Relaxed structures from a DFT study of a vacancy of Ga paired with O in place of N at the 180° domain wall on (21-30) in wurtzite GaN

They can include metastable forms and reference structures, such as a clean host or a free molecule. Learned potentials proposed many of the starting structures, and made any amorphous part.

The defect with the wall at one place (Ga107N107O, charge -2), relaxed in r2SCAN+rVV10:
215
Lattice="10.3488 0 0 0 8.4054 0 -0.0001 2.9988 28.1843" pbc="T T T"
N 2.784 0.244 0.391
N 7.958 0.245 0.392
Ga 4.76 0.261 0.393
Ga 9.934 0.262 0.395
N 0.196 2.033 0.745
Ga 2.172 2.014 0.742
N 5.369 2.033 0.743
Ga 7.346 2.015 0.742
N 2.777 5.657 1.441
N 7.951 5.657 1.442
Ga 4.758 5.662 1.451
Ga 9.932 5.663 1.452
Ga 2.149 7.444 1.747
Ga 7.323 7.445 1.747
N 0.209 7.454 1.761
N 5.383 7.454 1.761
Ga 4.734 2.65 2.449
Ga 9.908 2.651 2.449
N 2.792 2.652 2.454
N 7.965 2.652 2.455
N 0.204 4.444 2.804
Ga 2.149 4.449 2.796
N 5.379 4.444 2.804
Ga 7.323 4.45 2.797
N 2.785 8.053 3.487
Ga 4.732 8.056 3.498
N 7.959 8.053 3.488
Ga 9.907 8.056 3.498
N 0.198 1.45 3.836
Ga 2.147 1.446 3.842
Ga 7.321 1.446 3.844
N 5.372 1.45 3.837
N 2.784 5.047 4.53
Ga 4.733 5.048 4.542
N 7.959 5.047 4.532
Ga 9.907 5.048 4.542
N 0.197 6.85 4.871
Ga 2.148 6.851 4.878
N 5.372 6.85 4.872
Ga 7.323 6.851 4.88
N 2.785 2.048 5.566
Ga 4.734 2.048 5.578
N 7.959 2.048 5.569
Ga 9.908 2.048 5.575
N 0.197 3.848 5.916
Ga 2.147 3.849 5.927
N 5.372 3.849 5.917
Ga 7.321 3.85 5.928
N 2.785 7.45 6.603
Ga 4.735 7.449 6.619
Ga 9.909 7.448 6.618
N 7.959 7.45 6.606
N 0.198 0.844 6.945
Ga 2.148 0.846 6.964
N 5.372 0.845 6.95
Ga 7.321 0.846 6.968
N 2.786 4.448 7.649
Ga 4.736 4.448 7.667
N 7.96 4.449 7.65
Ga 9.911 4.448 7.667
N 0.198 6.25 7.989
Ga 2.146 6.25 8.004
N 5.374 6.251 7.99
Ga 7.321 6.251 8.007
N 2.787 1.445 8.679
Ga 4.734 1.448 8.7
N 7.961 1.443 8.686
Ga 9.91 1.447 8.689
N 0.198 3.242 9.029
Ga 2.146 3.242 9.05
N 5.374 3.245 9.032
Ga 7.32 3.243 9.05
N 2.795 6.856 9.716
N 7.969 6.857 9.723
Ga 4.738 6.849 9.751
Ga 9.913 6.844 9.752
N 0.206 8.644 10.05
N 5.38 8.647 10.062
Ga 7.319 8.649 10.1
Ga 2.15 8.65 10.095
N 2.794 3.845 10.763
N 7.973 3.845 10.763
Ga 4.731 3.854 10.797
Ga 9.915 3.85 10.8
N 0.2 5.631 11.073
Ga 2.174 5.637 11.092
N 5.372 5.636 11.079
Ga 7.353 5.637 11.099
N 2.782 9.268 11.774
Ga 4.753 9.28 11.8
N 7.949 9.28 11.791
Ga 9.907 9.308 11.755
N 0.198 2.636 12.13
N 5.359 2.648 12.13
Ga 2.169 2.628 12.16
Ga 7.332 2.644 12.157
N 7.419 6.245 12.92
N 2.232 6.264 12.907
Ga 5.441 6.265 12.945
Ga 0.279 6.25 12.955
O 9.911 7.949 13.037
N 4.853 8.033 13.242
Ga 2.83 8.041 13.324
Ga 7.997 8.025 13.302
Ga 0.252 3.228 14.032
N 2.241 3.267 13.963
Ga 5.423 3.263 14.006
N 7.386 3.258 13.967
Ga 2.849 5.048 14.294
Ga 8.051 5.026 14.298
N 4.791 5.058 14.283
N 9.981 5.07 14.269
N 2.331 8.65 14.975
N 7.378 8.647 14.985
Ga 5.416 8.655 14.993
Ga 2.812 1.998 15.32
Ga 8.084 2.031 15.33
N 4.801 2.057 15.341
N 9.929 2.148 15.348
N 2.215 5.637 16.024
N 7.378 5.629 16.015
Ga 0.254 5.672 16.045
Ga 5.445 5.655 16.034
Ga 2.802 7.472 16.33
N 4.803 7.437 16.385
Ga 8.081 7.439 16.367
N 9.925 7.337 16.478
Ga 0.257 2.595 17.018
N 2.218 2.639 17.072
Ga 5.443 2.644 17.063
N 7.375 2.637 17.078
Ga 2.839 4.436 17.393
N 4.794 4.444 17.416
Ga 8.058 4.432 17.386
N 9.993 4.407 17.441
Ga 0.255 8.034 18.042
N 2.216 8.044 18.116
Ga 5.439 8.044 18.091
N 7.373 8.053 18.117
Ga 2.844 9.84 18.429
Ga 8.037 9.842 18.432
N 4.796 9.846 18.461
N 9.977 9.832 18.47
Ga 5.449 5.048 19.125
N 7.396 5.048 19.143
Ga 0.262 5.054 19.126
N 2.218 5.046 19.153
Ga 2.85 6.848 19.47
N 4.802 6.842 19.503
N 9.989 6.846 19.537
Ga 8.051 6.851 19.462
Ga 0.27 10.444 20.161
N 2.222 10.449 20.195
Ga 5.449 10.447 20.166
N 7.396 10.451 20.196
Ga 2.859 3.844 20.509
N 4.81 3.844 20.535
Ga 8.04 3.847 20.506
N 9.986 3.841 20.546
Ga 0.277 7.449 21.22
N 2.228 7.449 21.238
Ga 5.453 7.446 21.206
N 7.399 7.448 21.231
Ga 2.864 9.249 21.555
N 4.814 9.248 21.58
Ga 8.041 9.248 21.553
N 9.989 9.251 21.59
Ga 0.277 4.445 22.25
Ga 5.454 4.444 22.246
N 2.228 4.446 22.27
N 7.402 4.447 22.268
Ga 2.868 6.247 22.597
N 4.817 6.245 22.618
Ga 8.044 6.248 22.593
N 9.991 6.244 22.633
Ga 5.455 9.848 23.293
N 7.405 9.85 23.314
Ga 0.28 9.851 23.297
N 2.231 9.85 23.315
Ga 2.871 3.246 23.632
Ga 8.046 3.247 23.63
N 4.819 3.246 23.655
N 9.993 3.248 23.662
Ga 0.284 6.848 24.338
Ga 5.459 6.848 24.33
N 7.407 6.845 24.35
N 2.233 6.845 24.352
Ga 2.873 8.644 24.676
N 4.821 8.647 24.699
Ga 8.048 8.644 24.675
N 9.996 8.648 24.704
Ga 0.284 3.846 25.381
Ga 5.459 3.845 25.377
N 2.228 3.852 25.384
N 7.402 3.852 25.383
Ga 2.874 5.644 25.726
N 4.817 5.642 25.732
Ga 8.049 5.645 25.725
N 9.99 5.642 25.739
N 2.226 9.247 26.427
N 7.4 9.247 26.427
Ga 0.286 9.256 26.429
Ga 5.46 9.256 26.426
Ga 2.853 11.038 26.723
N 4.833 11.043 26.745
Ga 8.027 11.038 26.723
N 10.008 11.043 26.748
Ga 0.265 6.281 27.436
N 2.242 6.261 27.445
Ga 5.439 6.281 27.432
N 7.415 6.262 27.444
Ga 2.852 8.034 27.78
Ga 8.026 8.034 27.78
N 4.828 8.051 27.795
N 10.002 8.051 27.798

The defect with the wall at one place (Ga107N107O, charge -2), relaxed in r2SCAN+rVV10:
215
Lattice="10.3488 0 0 0 8.4054 0 -0.0001 2.9988 28.1843" pbc="T T T"
N 2.781 0.244 0.391
N 7.955 0.244 0.392
Ga 4.758 0.263 0.395
Ga 9.932 0.263 0.395
N 0.193 2.034 0.744
Ga 2.17 2.014 0.742
N 5.366 2.034 0.745
Ga 7.343 2.014 0.743
N 2.773 5.657 1.44
N 7.947 5.657 1.441
Ga 4.753 5.663 1.452
Ga 9.928 5.664 1.451
Ga 2.144 7.444 1.746
Ga 7.318 7.444 1.747
N 0.204 7.455 1.761
N 5.378 7.455 1.763
Ga 9.902 2.651 2.448
N 2.785 2.652 2.456
Ga 4.728 2.651 2.45
N 7.959 2.652 2.457
N 0.198 4.444 2.803
Ga 2.142 4.45 2.795
N 5.372 4.444 2.805
Ga 7.316 4.45 2.796
N 2.776 8.053 3.487
Ga 4.724 8.056 3.499
N 7.951 8.053 3.489
Ga 9.898 8.057 3.496
Ga 2.138 1.446 3.843
Ga 7.312 1.446 3.845
N 0.189 1.45 3.834
N 5.363 1.45 3.84
N 2.774 5.048 4.53
Ga 4.722 5.049 4.542
N 7.948 5.048 4.531
Ga 9.897 5.049 4.539
N 0.187 6.85 4.87
Ga 2.138 6.851 4.879
N 5.361 6.851 4.876
Ga 7.312 6.852 4.881
N 2.773 2.047 5.569
Ga 4.722 2.047 5.581
N 7.946 2.047 5.572
Ga 9.896 2.048 5.573
N 0.185 3.848 5.912
Ga 2.134 3.849 5.925
N 5.359 3.849 5.918
Ga 7.308 3.849 5.927
N 2.771 7.45 6.605
Ga 9.895 7.45 6.614
Ga 4.72 7.45 6.622
N 7.944 7.451 6.608
N 0.184 0.845 6.942
Ga 2.134 0.846 6.968
N 5.357 0.847 6.957
Ga 7.305 0.846 6.972
N 2.77 4.447 7.646
N 7.944 4.449 7.648
Ga 4.718 4.447 7.666
Ga 9.894 4.447 7.658
N 0.183 6.248 7.983
Ga 2.133 6.249 8.008
N 5.356 6.249 7.995
Ga 7.305 6.25 8.011
N 2.77 1.444 8.687
Ga 4.72 1.445 8.711
N 7.94 1.446 8.694
Ga 9.892 1.446 8.687
N 0.182 3.244 9.021
Ga 2.131 3.245 9.048
N 5.356 3.249 9.034
Ga 7.303 3.25 9.052
N 2.771 6.846 9.722
N 7.941 6.847 9.727
Ga 9.89 6.849 9.733
Ga 4.719 6.851 9.749
N 0.179 8.648 10.041
Ga 2.127 8.644 10.094
Ga 7.302 8.645 10.104
N 5.355 8.651 10.079
Ga 4.721 3.845 10.799
Ga 9.894 3.837 10.784
N 2.778 3.853 10.758
N 7.948 3.855 10.764
N 0.188 5.63 11.078
Ga 2.129 5.646 11.137
N 5.36 5.645 11.117
Ga 7.305 5.653 11.153
N 2.755 9.241 11.807
N 7.971 9.241 11.82
Ga 4.696 9.255 11.849
Ga 9.895 9.284 11.789
N 0.183 2.633 12.117
Ga 2.157 2.632 12.139
N 5.349 2.633 12.129
Ga 7.332 2.631 12.145
N 2.73 6.271 12.825
Ga 4.713 6.299 12.844
N 7.971 6.285 12.826
Ga 9.933 6.255 12.815
O 0.247 7.99 12.932
N 5.372 8.047 13.152
Ga 7.329 8.045 13.237
Ga 2.132 8.058 13.266
N 2.232 3.249 13.949
Ga 0.246 3.229 14.019
Ga 5.44 3.279 13.998
N 7.402 3.252 13.954
Ga 2.824 5.013 14.327
Ga 8.053 5.003 14.333
N 4.805 5.05 14.309
N 10.026 5.058 14.282
N 2.687 8.616 14.911
Ga 5.275 8.661 15.025
N 7.318 8.664 15.041
Ga 2.841 2.02 15.311
Ga 8.096 1.999 15.318
N 9.953 2.12 15.333
N 4.81 2.104 15.351
N 2.217 5.632 16.033
N 7.397 5.64 16.019
Ga 0.261 5.683 16.035
Ga 5.466 5.654 16.029
Ga 2.837 7.441 16.348
Ga 8.098 7.465 16.34
N 4.813 7.41 16.428
N 9.953 7.361 16.451
Ga 0.262 2.598 17.007
N 2.226 2.632 17.062
N 7.403 2.645 17.076
Ga 5.473 2.653 17.068
Ga 2.859 4.427 17.399
N 4.812 4.446 17.424
Ga 8.074 4.436 17.391
N 10.008 4.413 17.434
Ga 0.263 8.036 18.038
N 2.226 8.043 18.108
Ga 5.471 8.043 18.105
N 7.402 8.052 18.119
Ga 2.862 9.838 18.423
Ga 8.053 9.845 18.43
N 4.814 9.846 18.459
N 9.994 9.836 18.465
Ga 0.277 5.053 19.121
Ga 5.463 5.052 19.13
N 7.41 5.051 19.145
N 2.234 5.045 19.151
Ga 2.866 6.849 19.468
N 4.817 6.845 19.512
N 10.005 6.845 19.531
Ga 8.067 6.853 19.463
Ga 0.284 10.446 20.158
N 2.236 10.449 20.189
Ga 5.462 10.449 20.166
N 7.409 10.453 20.195
Ga 2.873 3.844 20.51
N 4.823 3.845 20.538
Ga 8.053 3.848 20.507
N 9.999 3.842 20.543
Ga 0.289 7.45 21.217
N 2.24 7.449 21.235
Ga 5.465 7.448 21.213
N 7.412 7.449 21.233
Ga 2.875 9.25 21.552
Ga 8.052 9.249 21.553
N 4.825 9.25 21.581
N 10 9.252 21.586
Ga 0.287 4.447 22.248
Ga 5.464 4.446 22.248
N 2.238 4.447 22.269
N 7.413 4.449 22.268
Ga 2.877 6.247 22.596
N 4.826 6.245 22.622
Ga 8.054 6.249 22.595
N 10.001 6.245 22.63
Ga 0.287 9.852 23.295
N 2.239 9.851 23.312
Ga 5.463 9.85 23.294
N 7.413 9.851 23.313
Ga 2.878 3.247 23.632
Ga 8.054 3.248 23.631
N 4.826 3.248 23.656
N 10.001 3.248 23.66
Ga 0.29 6.85 24.337
Ga 5.465 6.849 24.333
N 2.239 6.846 24.351
N 7.413 6.846 24.351
Ga 2.879 8.645 24.674
N 4.827 8.648 24.7
Ga 8.054 8.645 24.675
N 10.001 8.649 24.702
Ga 0.288 3.847 25.38
Ga 5.463 3.846 25.378
N 2.233 3.852 25.383
N 7.407 3.852 25.383
Ga 2.878 5.645 25.726
N 4.82 5.643 25.734
Ga 8.052 5.645 25.726
N 9.994 5.643 25.737
N 2.228 9.248 26.425
N 7.402 9.248 26.426
Ga 0.288 9.258 26.428
Ga 5.463 9.257 26.427
Ga 2.855 11.038 26.723
N 4.835 11.044 26.746
Ga 8.029 11.038 26.723
N 10.009 11.044 26.747
Ga 0.265 6.282 27.435
N 2.242 6.261 27.444
Ga 5.439 6.282 27.434
N 7.416 6.261 27.445
Ga 2.852 8.034 27.779
Ga 8.026 8.034 27.779
N 4.828 8.052 27.796
N 10.002 8.053 27.797

The defect with the wall at one place (Ga107N107O, charge -2), relaxed in r2SCAN+rVV10:
215
Lattice="10.3488 0 0 0 8.4054 0 -0.0001 2.9988 28.1843" pbc="T T T"
N 2.784 0.244 0.393
N 7.958 0.244 0.394
Ga 4.76 0.263 0.398
Ga 9.935 0.263 0.397
N 0.195 2.035 0.746
Ga 2.172 2.014 0.744
N 5.369 2.035 0.747
Ga 7.346 2.014 0.744
N 2.775 5.657 1.442
N 7.949 5.657 1.443
Ga 4.755 5.664 1.454
Ga 9.93 5.664 1.454
Ga 2.146 7.444 1.748
Ga 7.32 7.444 1.749
N 0.206 7.455 1.764
N 5.38 7.455 1.766
Ga 9.903 2.652 2.449
N 2.786 2.652 2.457
Ga 4.729 2.651 2.452
N 7.96 2.652 2.458
N 0.198 4.445 2.805
Ga 2.143 4.45 2.797
N 5.372 4.445 2.808
Ga 7.317 4.45 2.798
N 2.777 8.053 3.49
Ga 4.724 8.057 3.502
N 7.951 8.053 3.491
Ga 9.899 8.057 3.499
Ga 2.138 1.447 3.845
Ga 7.312 1.447 3.846
N 0.189 1.451 3.836
N 5.363 1.451 3.841
N 2.774 5.048 4.532
Ga 4.722 5.05 4.545
N 7.948 5.049 4.533
Ga 9.896 5.05 4.541
N 0.186 6.851 4.873
Ga 2.137 6.852 4.882
N 5.36 6.852 4.878
Ga 7.311 6.852 4.883
N 2.771 2.049 5.57
Ga 4.72 2.049 5.582
N 7.944 2.049 5.572
Ga 9.894 2.05 5.574
N 0.183 3.849 5.915
N 5.357 3.85 5.921
Ga 2.133 3.85 5.927
Ga 7.307 3.851 5.929
N 2.768 7.451 6.607
Ga 4.718 7.451 6.625
N 7.942 7.451 6.61
Ga 9.892 7.45 6.617
N 0.181 0.846 6.942
Ga 2.131 0.847 6.968
N 5.354 0.847 6.957
Ga 7.303 0.847 6.971
N 2.766 4.45 7.648
N 7.941 4.45 7.649
Ga 4.715 4.45 7.668
Ga 9.891 4.45 7.662
N 0.179 6.251 7.989
Ga 2.129 6.252 8.011
N 5.353 6.252 7.999
Ga 7.302 6.251 8.014
N 2.766 1.447 8.685
Ga 4.715 1.446 8.71
N 7.936 1.446 8.691
Ga 9.886 1.448 8.685
N 0.178 3.244 9.024
N 5.352 3.248 9.036
Ga 2.128 3.247 9.053
Ga 7.3 3.25 9.055
N 2.765 6.852 9.726
N 7.938 6.851 9.732
Ga 9.889 6.851 9.744
Ga 4.716 6.852 9.757
N 0.175 8.656 10.043
Ga 2.122 8.652 10.095
N 5.35 8.656 10.08
Ga 7.298 8.651 10.104
N 2.768 3.849 10.763
Ga 4.715 3.849 10.794
N 7.937 3.847 10.766
Ga 9.886 3.839 10.781
N 0.177 5.632 11.09
Ga 2.124 5.649 11.133
N 5.352 5.649 11.122
Ga 7.3 5.649 11.143
Ga 4.69 9.248 11.848
N 7.964 9.249 11.816
N 2.744 9.25 11.807
Ga 9.892 9.284 11.79
N 0.19 2.645 12.146
Ga 2.128 2.644 12.181
N 5.354 2.639 12.153
Ga 7.301 2.642 12.19
N 2.755 6.264 12.838
Ga 9.894 6.227 12.855
Ga 4.696 6.276 12.885
N 7.97 6.263 12.852
O 0.23 7.971 12.916
N 5.367 8.043 13.151
Ga 7.329 8.05 13.219
Ga 2.115 8.064 13.252
N 2.773 3.276 13.857
Ga 4.75 3.289 13.897
N 7.941 3.257 13.855
Ga 9.942 3.28 13.924
Ga 2.158 5.042 14.222
Ga 7.343 5.018 14.229
N 0.198 5.085 14.199
N 5.358 5.069 14.214
N 2.632 8.609 14.909
N 7.333 8.646 15.033
Ga 5.308 8.67 15.02
Ga 2.789 1.991 15.34
N 10.026 2.087 15.338
Ga 8.13 1.948 15.364
N 4.824 2.079 15.372
N 2.247 5.632 16.056
N 7.413 5.64 16.054
Ga 0.249 5.689 16.079
Ga 5.45 5.666 16.081
Ga 2.841 7.437 16.338
Ga 8.106 7.445 16.338
N 4.812 7.425 16.422
N 9.96 7.374 16.45
Ga 0.282 2.602 17.006
N 2.236 2.636 17.076
Ga 5.49 2.649 17.053
N 7.42 2.637 17.076
Ga 2.874 4.427 17.395
N 4.822 4.436 17.433
Ga 8.086 4.429 17.384
N 10.016 4.408 17.441
Ga 0.276 8.041 18.041
N 2.238 8.045 18.107
Ga 5.479 8.049 18.106
N 7.41 8.05 18.118
Ga 2.879 9.836 18.43
Ga 8.066 9.839 18.439
N 4.83 9.85 18.46
N 10.006 9.839 18.468
Ga 5.477 5.048 19.138
N 7.422 5.044 19.146
Ga 0.29 5.051 19.13
N 2.245 5.042 19.153
Ga 2.875 6.847 19.466
N 4.827 6.843 19.51
Ga 8.075 6.849 19.462
N 10.015 6.845 19.53
Ga 0.295 10.444 20.161
N 2.248 10.448 20.192
Ga 5.473 10.448 20.169
N 7.42 10.451 20.199
Ga 2.883 3.844 20.512
N 4.833 3.843 20.542
Ga 8.064 3.846 20.51
N 10.01 3.84 20.546
Ga 0.298 7.448 21.217
N 2.249 7.448 21.235
Ga 5.474 7.447 21.213
N 7.421 7.446 21.233
Ga 2.885 9.248 21.555
N 4.834 9.248 21.582
Ga 8.062 9.246 21.556
N 10.01 9.251 21.588
Ga 0.296 4.445 22.252
N 2.247 4.446 22.271
Ga 5.473 4.445 22.252
N 7.422 4.447 22.271
Ga 2.885 6.247 22.597
N 4.834 6.245 22.623
Ga 8.062 6.248 22.596
N 10.009 6.244 22.631
N 2.247 9.85 23.314
Ga 5.471 9.849 23.297
N 7.421 9.849 23.315
Ga 0.295 9.85 23.298
Ga 2.886 3.246 23.634
Ga 8.061 3.246 23.634
N 4.834 3.246 23.659
N 10.008 3.247 23.662
Ga 0.297 6.849 24.338
Ga 5.472 6.849 24.334
N 2.246 6.845 24.352
N 7.42 6.845 24.352
Ga 2.886 8.644 24.677
N 4.833 8.647 24.702
Ga 8.061 8.644 24.678
N 10.008 8.648 24.704
Ga 0.294 3.847 25.383
Ga 5.469 3.846 25.382
N 2.239 3.851 25.385
N 7.413 3.851 25.385
Ga 2.884 5.644 25.728
N 4.826 5.643 25.735
Ga 8.058 5.644 25.728
N 10 5.643 25.739
N 2.233 9.247 26.427
N 7.407 9.247 26.428
Ga 0.293 9.257 26.431
Ga 5.468 9.257 26.43
Ga 2.86 11.037 26.725
N 4.84 11.044 26.749
Ga 8.034 11.037 26.725
N 10.014 11.044 26.75
Ga 0.269 6.282 27.437
N 2.247 6.261 27.446
Ga 5.443 6.282 27.436
N 7.42 6.261 27.446
Ga 2.856 8.033 27.781
Ga 8.03 8.033 27.782
N 4.832 8.052 27.799
N 10.006 8.052 27.799

The defect with the wall at one place (Ga107N107O, charge -2), relaxed in r2SCAN+rVV10:
215
Lattice="10.3488 0 0 0 8.4054 0 -0.0001 2.9988 28.1843" pbc="T T T"
N 2.787 0.244 0.393
N 7.961 0.244 0.394
Ga 4.763 0.263 0.396
Ga 9.937 0.263 0.398
N 0.198 2.035 0.747
Ga 2.175 2.014 0.743
N 5.372 2.035 0.745
Ga 7.349 2.014 0.744
N 2.778 5.657 1.442
N 7.952 5.657 1.444
Ga 4.759 5.664 1.454
Ga 9.932 5.664 1.455
Ga 2.149 7.444 1.748
Ga 7.323 7.444 1.749
N 0.209 7.455 1.764
N 5.383 7.455 1.764
Ga 4.732 2.651 2.45
N 2.79 2.652 2.457
N 7.963 2.652 2.458
Ga 9.906 2.651 2.45
N 0.202 4.444 2.806
Ga 2.146 4.449 2.797
N 5.376 4.444 2.806
Ga 7.32 4.45 2.798
N 2.78 8.053 3.489
Ga 4.728 8.057 3.499
N 7.954 8.053 3.49
Ga 9.902 8.057 3.499
Ga 2.142 1.446 3.844
Ga 7.316 1.446 3.845
N 0.193 1.45 3.837
N 5.367 1.451 3.838
N 2.777 5.048 4.531
Ga 4.726 5.049 4.543
N 7.952 5.047 4.534
Ga 9.9 5.048 4.543
N 0.19 6.85 4.873
Ga 2.14 6.851 4.88
N 5.364 6.851 4.875
Ga 7.315 6.851 4.882
N 2.775 2.048 5.568
Ga 4.724 2.048 5.578
N 7.949 2.047 5.572
Ga 9.898 2.048 5.576
N 0.187 3.848 5.917
Ga 2.136 3.849 5.927
N 5.362 3.849 5.918
Ga 7.311 3.849 5.929
N 2.773 7.45 6.606
Ga 4.722 7.45 6.62
N 7.947 7.45 6.608
Ga 9.897 7.449 6.618
N 0.185 0.845 6.946
Ga 2.135 0.846 6.966
N 5.359 0.846 6.95
Ga 7.308 0.845 6.97
N 2.771 4.448 7.647
Ga 4.72 4.448 7.666
N 7.945 4.447 7.652
Ga 9.895 4.447 7.665
N 0.184 6.249 7.989
Ga 2.134 6.25 8.009
N 5.357 6.25 7.993
Ga 7.306 6.25 8.011
N 2.77 1.445 8.683
Ga 4.72 1.445 8.7
N 7.942 1.444 8.69
Ga 9.891 1.445 8.692
N 0.182 3.243 9.029
N 5.357 3.245 9.032
Ga 2.132 3.246 9.051
Ga 7.305 3.245 9.057
N 7.943 6.848 9.727
Ga 9.893 6.847 9.744
N 2.77 6.851 9.725
Ga 4.721 6.851 9.749
Ga 2.123 8.65 10.09
Ga 7.308 8.649 10.104
N 0.176 8.652 10.053
N 5.36 8.654 10.064
N 2.772 3.848 10.761
Ga 4.723 3.842 10.793
N 7.942 3.84 10.773
Ga 9.893 3.835 10.792
N 0.18 5.633 11.095
Ga 2.125 5.647 11.128
N 5.359 5.642 11.106
Ga 7.306 5.646 11.134
N 7.965 9.239 11.821
N 2.754 9.253 11.796
Ga 4.702 9.257 11.82
Ga 9.898 9.273 11.811
N 0.187 2.64 12.156
Ga 2.131 2.647 12.173
N 5.358 2.644 12.159
Ga 7.306 2.635 12.19
N 2.762 6.244 12.841
N 7.971 6.257 12.838
Ga 9.899 6.231 12.865
Ga 4.708 6.251 12.867
O 0.282 7.971 12.941
N 5.342 8.033 13.122
Ga 7.304 8.039 13.234
Ga 2.174 8.051 13.238
N 2.778 3.241 13.877
N 7.962 3.245 13.887
Ga 4.706 3.269 13.932
Ga 9.912 3.226 13.963
Ga 2.139 5.016 14.215
Ga 7.348 5.034 14.224
N 0.174 5.065 14.197
N 5.362 5.059 14.205
N 2.852 8.67 14.881
Ga 4.972 8.672 14.945
N 7.396 8.579 15.005
Ga 2.075 1.975 15.235
Ga 7.385 2.012 15.275
N 0.176 2.096 15.271
N 5.349 2.117 15.275
N 2.241 5.635 16.04
N 7.426 5.654 16.047
Ga 0.248 5.68 16.071
Ga 5.463 5.684 16.065
Ga 8.154 7.473 16.311
Ga 2.828 7.433 16.358
N 4.792 7.422 16.424
N 10.012 7.381 16.447
Ga 0.245 2.632 17.061
N 2.259 2.634 17.1
Ga 5.441 2.673 17.101
N 7.423 2.663 17.116
Ga 2.87 4.42 17.378
N 9.995 4.424 17.446
N 4.817 4.462 17.428
Ga 8.069 4.452 17.389
Ga 0.278 8.039 18.056
N 2.236 8.05 18.11
Ga 5.496 8.05 18.084
N 7.425 8.05 18.105
Ga 2.882 9.84 18.427
Ga 8.066 9.838 18.431
N 4.832 9.842 18.467
N 10.001 9.837 18.48
N 2.245 5.048 19.146
Ga 0.292 5.058 19.135
Ga 5.474 5.061 19.14
N 7.418 5.055 19.154
Ga 2.881 6.849 19.466
N 10.013 6.847 19.537
N 4.832 6.856 19.504
Ga 8.073 6.857 19.462
Ga 0.299 10.446 20.171
N 2.249 10.447 20.198
Ga 5.477 10.45 20.174
N 7.422 10.453 20.199
Ga 2.881 3.845 20.506
N 4.833 3.846 20.538
Ga 8.063 3.849 20.509
N 10.011 3.843 20.546
N 2.252 7.45 21.234
Ga 0.3 7.45 21.223
Ga 5.476 7.452 21.211
N 7.423 7.452 21.234
Ga 2.886 9.25 21.558
N 4.836 9.252 21.585
Ga 8.063 9.251 21.558
N 10.011 9.252 21.593
Ga 5.474 4.447 22.25
Ga 0.298 4.447 22.253
N 2.248 4.448 22.269
N 7.423 4.449 22.271
Ga 2.887 6.248 22.596
N 4.836 6.247 22.62
N 10.011 6.246 22.634
Ga 8.062 6.25 22.596
Ga 0.298 9.852 23.302
N 2.249 9.851 23.318
Ga 5.473 9.851 23.299
N 7.423 9.852 23.318
Ga 2.887 3.248 23.633
Ga 8.063 3.249 23.634
N 4.835 3.249 23.658
N 10.01 3.249 23.663
Ga 0.299 6.85 24.34
Ga 5.474 6.85 24.333
N 2.248 6.846 24.352
N 7.422 6.847 24.352
Ga 2.888 8.645 24.679
N 4.835 8.649 24.702
Ga 8.062 8.645 24.679
N 10.01 8.649 24.707
Ga 0.296 3.848 25.384
Ga 5.471 3.847 25.381
N 2.241 3.853 25.385
N 7.415 3.853 25.385
Ga 2.886 5.645 25.727
N 4.828 5.644 25.734
Ga 8.06 5.646 25.728
N 10.002 5.644 25.74
N 2.235 9.248 26.429
N 7.41 9.248 26.429
Ga 0.295 9.258 26.433
Ga 5.47 9.257 26.43
Ga 2.862 11.038 26.724
N 4.842 11.045 26.748
Ga 8.036 11.039 26.725
N 10.017 11.045 26.75
Ga 0.272 6.283 27.438
N 2.249 6.261 27.446
Ga 5.446 6.283 27.435
N 7.423 6.262 27.446
Ga 2.858 8.034 27.782
Ga 8.032 8.034 27.782
N 4.834 8.053 27.798
N 10.009 8.053 27.8
